Relaxed point defects in NiSi2 (Fm-3m)

Each is one defect in a periodic cell, named by the atoms that it adds and removes. Nearby atoms may have rearranged, and its site needn't be the most stable one. Unless it was free, the lattice is the bulk crystal's, which may come from another functional.

One interstitial H atom (HNi4Si8), relaxed in r2SCAN with the lattice free:
13
Lattice="0.0003 -0.0004 5.1162 0 -5.5939 0.0001 5.599 -5.5935 -5.1164" pbc="T T T"
Ni 5.537 -8.394 -2.522
H 5.537 -5.595 -1.566
Si 4.067 -7.065 -1.251
Si 1.407 -4.13 -1.251
Si 4.067 -4.13 -1.251
Si 1.407 -1.471 -1.251
Ni 5.537 -5.597 -0.076
Ni 2.737 -2.8 0.113
Si 4.157 -6.976 1.306
Si 1.318 -4.219 1.306
Si 4.156 -4.219 1.306
Si 1.317 -1.382 1.306
Ni 2.737 -5.598 2.595
